Relaxed structures from a DFT study of these cases:
- interstitial Cl in Al5W (P6322)
- off-center Cl on Al's site in Al5W (P6322)
- off-center Cl on W's site in Al5W (P6322)

They can include metastable forms and reference structures, such as a clean host or a free molecule. Learned potentials proposed many of the starting structures, and made any amorphous part.

A periodic cell (Al180ClW35), relaxed in r2SCAN:
216
Lattice="14.607 0 0 -7.3035 12.65 0 0 0 17.6692" pbc="T T T"
Al 8.092 0.008 0.002
Al 12.988 0.051 0.007
Al 5.671 1.418 0.005
Al 5.65 4.217 -0.001
Al -1.637 8.41 0
Cl 0.525 3.657 1.992
Al 9.744 0.012 2.21
Al 2.51 1.31 2.198
Al 7.303 1.407 2.21
Al 12.155 1.416 2.194
W 4.86 2.824 2.224
W 9.711 2.817 2.206
Al 7.31 4.214 2.212
Al 12.048 4.225 2.183
Al 9.719 5.625 2.21
Al 4.961 5.684 2.213
W -2.412 6.998 2.223
W 7.315 7.035 2.209
W 2.447 7.05 2.208
Al -4.866 8.43 2.209
Al 0.006 8.537 2.214
Al 4.883 8.46 2.204
Al -2.443 9.836 2.211
Al 7.311 9.845 2.206
Al 2.451 9.86 2.206
W -4.862 11.221 2.2
W 4.875 11.247 2.206
W -0.002 11.258 2.209
Al -7.295 12.632 2.197
Al -2.424 12.633 2.211
Al 2.71 4.385 2.266
Al 0.016 5.928 2.263
Al 6.52 0.007 4.422
Al 11.4 0.008 4.42
Al 1.617 0.059 4.399
Al 8.935 1.427 4.42
Al -0.806 1.501 4.378
Al 6.508 2.795 4.418
Al 11.413 2.798 4.399
Al 8.962 4.214 4.429
Al 6.514 5.646 4.441
Al 11.331 5.658 4.444
Al 4.052 7.014 4.424
Al 8.916 7.025 4.43
Al -3.239 8.441 4.42
Al 1.643 8.439 4.424
Al 6.513 8.44 4.422
Al -5.698 9.875 4.42
Al -0.827 9.878 4.435
Al 4.053 9.856 4.42
Al -3.271 11.233 4.425
Al 1.624 11.237 4.418
Al 6.477 11.232 4.422
Al 4.07 1.414 4.453
Al 1.637 2.761 4.512
Al -0.804 4.244 4.52
Al 4.14 4.21 4.475
Al 1.594 5.63 4.462
Al -0.849 7.056 4.49
Al -0.002 0.014 6.621
Al 9.745 0.002 6.629
W 7.303 1.405 6.626
W 12.169 1.405 6.637
Al -0.002 2.808 6.635
Al 9.745 2.813 6.626
Al 7.307 4.215 6.636
W 4.868 5.623 6.635
W 9.73 5.625 6.639
Al 2.43 7.032 6.638
Al 7.303 7.034 6.633
Al -4.874 8.442 6.633
Al 4.869 8.435 6.629
W -2.434 9.835 6.629
W 2.437 9.839 6.626
W 7.302 9.843 6.629
Al 0.006 11.249 6.632
Al 4.872 11.245 6.629
Al -4.874 11.253 6.625
Al -2.429 12.636 6.646
W 2.46 1.394 6.672
Al 4.882 2.804 6.655
Al 2.436 4.215 6.685
Al 12.157 4.224 6.664
W -0.005 5.648 6.688
Al -2.452 7.032 6.652
Al 0.008 8.449 6.658
Al 8.097 0.001 8.837
Al 12.966 -0.001 8.834
Al 0.821 1.421 8.845
Al 5.694 1.416 8.843
Al 10.558 1.422 8.835
Al 8.126 2.793 8.834
Al 12.991 2.794 8.844
Al 5.662 4.218 8.844
Al 10.522 4.216 8.846
Al 3.254 5.646 8.844
Al 8.12 5.641 8.839
Al 5.691 7.014 8.837
Al 10.548 7.013 8.845
Al -1.644 8.432 8.843
Al 3.23 8.439 8.84
Al 8.094 8.436 8.837
Al -4.05 9.857 8.835
Al 0.826 9.86 8.845
Al 5.69 9.857 8.835
Al -6.481 11.234 8.829
Al -1.611 11.22 8.842
Al 3.257 11.229 8.834
Al -4.071 12.643 8.847
Al 3.261 2.789 8.855
Al 0.785 4.216 8.857
Al -1.622 5.64 8.853
Al 0.821 7.017 8.853
Al 2.435 1.398 11.043
Al 7.304 1.404 11.042
Al 12.167 1.401 11.037
W -0.002 2.809 11.044
W 4.872 2.809 11.045
W 9.732 2.808 11.043
Al 2.435 4.215 11.04
Al 7.303 4.213 11.042
Al 12.167 4.213 11.046
Al -0.006 5.621 11.049
Al 4.873 5.625 11.042
Al 9.734 5.62 11.045
W -2.439 7.025 11.047
W 2.435 7.027 11.044
W 7.302 7.027 11.044
Al -4.87 8.433 11.042
Al -0.002 8.436 11.046
Al 4.869 8.435 11.043
Al -2.437 9.835 11.044
Al 2.436 9.838 11.044
Al 7.302 9.837 11.039
W -4.87 11.239 11.041
W 0 11.242 11.044
W 4.866 11.241 11.04
Al -2.432 12.644 11.045
Al 2.431 12.647 11.04
Al 7.301 12.644 11.037
Al 4.052 1.415 13.24
Al 8.912 1.415 13.247
Al 13.775 1.405 13.23
Al 1.607 2.778 13.232
Al 6.485 2.789 13.247
Al 11.343 2.788 13.24
Al -0.794 4.21 13.244
Al 4.094 4.215 13.23
Al 8.94 4.216 13.245
Al 1.608 5.644 13.233
Al 6.485 5.638 13.249
Al -0.828 7.015 13.248
Al 4.05 7.011 13.246
Al 8.915 7.009 13.247
Al 1.641 8.434 13.248
Al 6.509 8.429 13.248
Al 8.913 9.845 13.243
Al -0.825 9.855 13.247
Al 4.047 9.854 13.25
Al -3.256 11.223 13.247
Al 1.61 11.222 13.247
Al 6.476 11.221 13.243
Al -5.663 12.636 13.239
Al -0.791 12.647 13.244
Al 4.067 12.641 13.242
Al 11.35 5.636 13.252
Al -3.23 8.43 13.251
W 2.453 1.376 15.413
W 12.148 1.392 15.427
Al -0.022 2.759 15.443
Al 9.716 2.806 15.445
Al 2.471 4.206 15.368
Al 12.156 4.205 15.434
W -0.002 5.636 15.424
W 9.723 5.62 15.448
Al 2.438 7.032 15.445
Al -0.003 8.439 15.448
Al -4.867 11.222 15.44
Al -2.428 12.641 15.44
Al 2.426 12.644 15.45
Al 7.306 12.628 15.436
W 7.29 1.403 15.463
Al 4.863 2.8 15.454
Al 7.29 4.216 15.454
W 4.866 5.618 15.455
Al -2.437 7.015 15.463
Al 7.303 7.026 15.454
Al 4.868 8.439 15.453
Al 9.74 8.421 15.454
W -2.431 9.827 15.458
W 2.436 9.839 15.459
W 7.301 9.832 15.452
Al -0.001 11.243 15.458
Al 4.87 11.248 15.456
Al 0.836 4.182 17.433
Al 0.849 1.391 17.631
Al 12.993 2.764 17.636
Al 10.474 4.203 17.636
Al 3.262 5.66 17.643
Al 0.838 7.031 17.642
Al -4.062 12.6 17.628
Al 10.54 1.429 17.652
Al 3.211 2.767 17.666
Al 8.1 2.794 17.664
Al -1.6 5.586 17.666
Al 8.111 5.638 17.659
Al 5.701 7.034 17.651
Al 10.571 6.985 17.667
Al 8.106 8.427 17.663
Al 3.238 8.45 17.664
Al -4.039 9.829 17.662
Al 0.833 9.869 17.66
Al 5.702 9.878 17.661
Al -6.464 11.2 17.651
Al -1.612 11.215 17.665
Al 3.27 11.246 17.663
